Relaxed surfaces of MoCu2O4 (R-3)

Miller indices refer to the conventional cell with roughly a = 14.4 Å, c = 9.7 Å. A slab's termination, or an adsorbate's site, needn't be the most stable one. Unless it was free, the lattice is the bulk crystal's, which may come from another functional.

A (21-31) slab (24 Cu, 12 Mo and 48 O atoms), relaxed in r2SCAN+U with the first 32 atoms held:
84
Lattice="9.0712 0 0 -0.5614 15.3653 0 0 0 22.756" pbc="T T F"
Mo 5.686 1.747 8.498
Mo 2.211 8.076 8.537
Cu 7.427 4.638 8.834
Cu 3.941 10.985 8.913
O 6.528 8.195 8.953
O 3.36 12.884 9.015
O 7.118 2.677 9.087
O 1.155 2.349 9.288
Cu 8.199 9.186 9.411
Cu 2.563 0.983 9.517
O 3.606 7.397 9.457
O 0.719 7.979 9.549
O 6.975 12.658 9.568
O 4.346 1.847 9.69
Cu 3.448 5.482 9.915
Cu 6.169 14.427 9.86
Cu 8.46 1.983 10.344
Cu 5.177 8.404 10.398
O 7.562 5.618 10.568
Cu 0.274 6.482 10.742
O 4.371 10.172 10.691
O 1.556 14.851 10.709
O 8.302 0.068 10.802
Cu 3.148 13.644 10.847
O 1.681 5.116 10.97
O 4.79 4.788 11.171
O 7.987 9.946 11.243
Cu 7.406 11.845 11.346
O 4.818 14.635 11.305
Cu 4.481 2.827 11.424
Mo 0.064 14.754 11.721
Mo 6.222 5.719 11.76
O 3.982 13.724 6.195
O 7.584 7.426 6.287
O 1.48 2.807 6.353
O 4.765 7.907 6.536
Cu 5.75 14.101 6.647
Cu 0.237 7.158 6.677
Cu 2.075 1.176 6.849
O 1.579 12.257 6.848
O 7.431 13.259 6.768
Cu 4.923 9.679 6.855
O 5.11 2.464 6.988
O 1.989 7.079 7.084
Mo 6.212 7.301 7.406
Mo 2.727 13.454 7.409
Cu 4.643 4.242 7.52
O 5.406 11.307 7.482
Cu 1.013 10.504 7.646
O 1.893 15.025 7.731
O 5.971 5.566 7.812
O 0.068 4.762 7.927
O 8.256 10.627 7.928
Mo 7.045 11.968 7.904
Mo 1.385 3.585 7.969
O 2.688 9.774 8.011
O 6.168 0.031 8.223
O 2.91 4.486 8.289
O -0.092 3.052 11.957
O 5.751 7.437 12.05
Mo 1.407 3.953 12.331
O 3.05 12.186 12.305
O -0.454 13.076 12.3
O 2.744 2.749 12.419
Mo 4.282 10.867 12.351
O 0.407 7.838 12.505
Cu 7.224 3.004 12.583
Cu 1.222 12.315 12.587
O 5.739 1.897 12.66
O 5.927 11.525 12.761
Mo 5.54 0.111 12.91
Mo 8.609 9.386 12.856
O 0.94 0.381 13.121
Cu 2.795 1.031 13.243
O 6.806 4.902 13.2
Cu 0.748 6.342 13.425
O 0.665 10.586 13.443
Cu 6.359 13.144 13.446
O 3.899 9.579 13.493
Cu 5.576 8.742 13.623
O 6.402 14.902 13.845
O 3.51 15.182 13.854
O 1.294 4.712 13.953
O 7.355 9.076 14.061
